Relaxed structures: Pm-3m CoGa(111) on P63/mmc NbSe2(0001)

3 cells of CoGa(111) on 4 of NbSe2(0001), with [11-2] along [11-20]; the film is strained by −0.2% and −0.2% in the plane and +0.4% along its normal. The learned potential PET-MAD placed the film on the substrate, for up to three pairs of terminations. DFT then relaxed up to 6 Å on each side of the interface, with the rest of the substrate held and the rest of the film rigid, and the same atoms of each slab alone.

The interface (24 Co, 24 Ga, 8 Nb and 16 Se atoms), relaxed in r2SCAN+rVV10:
72
Lattice="6.9332 0 0 -3.4666 6.0043 0 0 0 38.4" pbc="T T F"
Se -0.009 2.002 7.41
Se 3.458 2.002 7.41
Se -1.742 5.004 7.41
Se 1.724 5.004 7.41
Nb 3.461 0.002 9.078
Nb 6.928 0.002 9.078
Nb 1.728 3.004 9.078
Nb 5.194 3.004 9.078
Se -0.006 2.007 10.727
Se 3.461 2.007 10.727
Se -1.739 5.009 10.727
Se 1.727 5.009 10.727
Se 1.722 1.003 13.658
Se 5.178 1.029 13.713
Se -0.03 3.984 13.711
Se 3.483 3.999 13.713
Nb -0.007 0.025 15.318
Nb 1.738 2.989 15.318
Nb -0.033 5.997 15.317
Nb 5.191 3.005 15.38
Se 1.722 1.002 16.939
Se 5.167 0.948 17.058
Se 0.048 4.015 17.06
Se 3.419 4.05 17.055
Co 5.191 3.004 18.538
Co 1.722 5.006 18.727
Co 1.726 1.006 19.127
Ga -0.567 1.023 19.507
Ga 2.888 2.983 19.509
Ga -0.614 5.014 19.509
Co 4.041 0.998 20.419
Co 0.572 3.016 20.42
Co 4.025 5.007 20.421
Ga 5.191 3.007 21.109
Ga 1.724 5.009 21.161
Ga 1.724 1.006 21.365
Co 6.33 1.012 22.061
Co 2.893 3.019 22.06
Co -0.584 4.991 22.061
Ga 4.04 1.006 22.844
Ga 0.567 3.012 22.844
Ga 4.033 5.006 22.845
Co 1.725 1.007 23.723
Co 5.191 3.008 23.667
Co 1.724 5.01 23.673
Ga 6.347 1.008 24.5
Ga 2.881 3.009 24.5
Ga -0.586 5.011 24.5
Co 4.036 1.008 25.321
Co 0.57 3.009 25.321
Co 4.036 5.011 25.321
Ga 1.725 1.008 26.124
Ga 5.192 3.009 26.124
Ga 1.725 5.011 26.124
Co 6.347 1.007 26.937
Co 2.881 3.009 26.937
Co -0.586 5.01 26.937
Ga 4.036 1.008 27.771
Ga 0.57 3.009 27.771
Ga 4.036 5.011 27.771
Co 1.725 1.007 28.531
Co 5.192 3.009 28.531
Co 1.725 5.01 28.531
Ga 6.348 1.008 29.495
Ga 2.881 3.009 29.495
Ga -0.586 5.011 29.495
Co 4.038 1.007 30.152
Co 0.572 3.008 30.152
Co 4.038 5.01 30.152
Ga 1.726 1.008 31.019
Ga 5.192 3.009 31.019
Ga 1.726 5.011 31.019

The strained slab of Pm-3m CoGa(111) alone (24 Co and 24 Ga atoms), relaxed in r2SCAN+rVV10:
48
Lattice="6.9332 0 0 -3.4666 6.0043 0 0 0 25.6" pbc="T T F"
Co 1.723 1.007 6.763
Co 5.189 3.008 6.763
Co 1.722 5.011 6.763
Ga 6.346 1.008 7.233
Ga 2.878 3.009 7.233
Ga -0.588 5.01 7.233
Co 4.034 1.008 8.18
Co 0.568 3.009 8.18
Co 4.034 5.01 8.18
Ga 1.723 1.008 9.038
Ga 5.19 3.009 9.038
Ga 1.723 5.011 9.038
Co 6.345 1.008 9.852
Co 2.879 3.009 9.852
Co -0.588 5.011 9.852
Ga 4.035 1.009 10.622
Ga 0.568 3.01 10.622
Ga 4.035 5.012 10.622
Co 1.724 1.009 11.488
Co 5.19 3.01 11.488
Co 1.724 5.012 11.488
Ga 6.347 1.01 12.287
Ga 2.88 3.012 12.287
Ga -0.587 5.013 12.287
Co 4.036 1.01 13.109
Co 0.569 3.012 13.109
Co 4.036 5.013 13.109
Ga 1.724 1.01 13.912
Ga 5.191 3.012 13.912
Ga 1.724 5.013 13.912
Co 6.346 1.01 14.725
Co 2.88 3.011 14.725
Co -0.587 5.013 14.725
Ga 4.035 1.01 15.559
Ga 0.569 3.012 15.559
Ga 4.035 5.013 15.559
Co 1.724 1.01 16.318
Co 5.191 3.011 16.318
Co 1.724 5.013 16.318
Ga 6.347 1.01 17.283
Ga 2.88 3.011 17.283
Ga -0.587 5.013 17.283
Co 4.037 1.009 17.94
Co 0.571 3.011 17.94
Co 4.037 5.012 17.94
Ga 1.725 1.01 18.807
Ga 5.191 3.012 18.807
Ga 1.725 5.013 18.807

The interface (24 Co, 24 Ga, 8 Nb and 16 Se atoms), relaxed in r2SCAN+rVV10:
72
Lattice="6.9332 0 0 -3.4666 6.0043 0 0 0 38.4" pbc="T T F"
Se -0.009 2.002 7.312
Se 3.458 2.002 7.312
Se -1.742 5.004 7.312
Se 1.724 5.004 7.312
Nb 3.461 0.002 8.98
Nb 6.928 0.002 8.98
Nb 1.728 3.004 8.98
Nb 5.194 3.004 8.98
Se -0.006 2.007 10.629
Se 3.461 2.007 10.629
Se -1.739 5.009 10.629
Se 1.727 5.009 10.629
Se 1.757 0.963 13.595
Se 5.229 0.997 13.553
Se 0.002 4.02 13.596
Se 3.527 4.011 13.593
Nb 3.571 0.043 15.244
Nb 6.887 0.034 15.242
Nb 5.231 2.911 15.243
Nb 1.766 2.998 15.168
Se 1.734 1.006 16.823
Se 0.054 4.018 16.822
Se 3.5 3.969 16.826
Se 5.231 0.996 17.107
Ga 0.797 0.991 19.111
Ga 3.993 3.139 19.108
Ga 0.543 4.835 19.109
Co 5.24 0.986 19.522
Co -1.689 4.987 20.114
Co 1.778 2.988 20.151
Ga 2.995 0.985 20.583
Ga -0.564 2.933 20.583
Ga 2.902 5.044 20.584
Co 0.614 0.984 21.558
Co 4.097 2.979 21.558
Co 0.625 4.997 21.559
Ga 5.246 0.987 22.264
Ga 1.78 2.987 22.421
Ga -1.688 4.989 22.405
Co 2.951 0.986 23.16
Co -0.539 2.975 23.16
Co 2.928 5.003 23.16
Ga 0.621 0.986 23.981
Ga 4.093 2.985 23.98
Ga 0.626 4.992 23.981
Co 5.247 0.987 24.813
Co 1.78 2.988 24.813
Co -1.686 4.99 24.813
Ga 2.936 0.987 25.635
Ga -0.531 2.988 25.635
Ga 2.936 4.99 25.635
Co 0.625 0.986 26.424
Co 4.091 2.988 26.424
Co 0.625 4.989 26.424
Ga 5.247 0.987 27.281
Ga 1.78 2.988 27.281
Ga -1.687 4.99 27.281
Co 2.935 0.986 28.05
Co -0.531 2.987 28.05
Co 2.935 4.989 28.05
Ga 0.624 0.986 28.859
Ga 4.091 2.987 28.859
Ga 0.624 4.989 28.859
Co 5.246 0.986 29.708
Co 1.779 2.987 29.708
Co -1.688 4.989 29.708
Ga 2.937 0.987 30.659
Ga -0.53 2.988 30.659
Ga 2.936 4.99 30.659
Co 0.626 0.987 31.124
Co 4.092 2.988 31.124
Co 0.626 4.989 31.124

The strained slab of Pm-3m CoGa(111) alone (24 Co and 24 Ga atoms), relaxed in r2SCAN+rVV10:
48
Lattice="6.9332 0 0 -3.4666 6.0043 0 0 0 25.6" pbc="T T F"
Ga 0.633 0.98 6.733
Ga 4.1 2.982 6.733
Ga 0.633 4.983 6.733
Co 5.255 0.98 7.669
Co 1.788 2.981 7.669
Co -1.678 4.982 7.669
Ga 2.945 0.981 8.25
Ga -0.522 2.983 8.25
Ga 2.945 4.984 8.25
Co 0.633 0.98 9.265
Co 4.099 2.981 9.265
Co 0.633 4.982 9.265
Ga 5.256 0.982 10.03
Ga 1.79 2.983 10.03
Ga -1.677 4.984 10.03
Co 2.945 0.982 10.868
Co -0.521 2.983 10.868
Co 2.945 4.985 10.868
Ga 0.635 0.983 11.668
Ga 4.102 2.985 11.668
Ga 0.635 4.986 11.668
Co 5.258 0.985 12.496
Co 1.791 2.986 12.496
Co -1.675 4.988 12.496
Ga 2.947 0.985 13.318
Ga -0.52 2.986 13.318
Ga 2.947 4.988 13.318
Co 0.635 0.984 14.107
Co 4.102 2.986 14.107
Co 0.635 4.987 14.107
Ga 5.258 0.985 14.964
Ga 1.791 2.986 14.964
Ga -1.676 4.987 14.964
Co 2.946 0.984 15.733
Co -0.52 2.985 15.733
Co 2.946 4.987 15.733
Ga 0.635 0.984 16.542
Ga 4.101 2.985 16.542
Ga 0.635 4.987 16.542
Co 5.256 0.984 17.391
Co 1.79 2.985 17.391
Co -1.677 4.987 17.391
Ga 2.947 0.985 18.343
Ga -0.519 2.986 18.343
Ga 2.947 4.988 18.343
Co 0.637 0.984 18.807
Co 4.103 2.986 18.807
Co 0.637 4.987 18.807
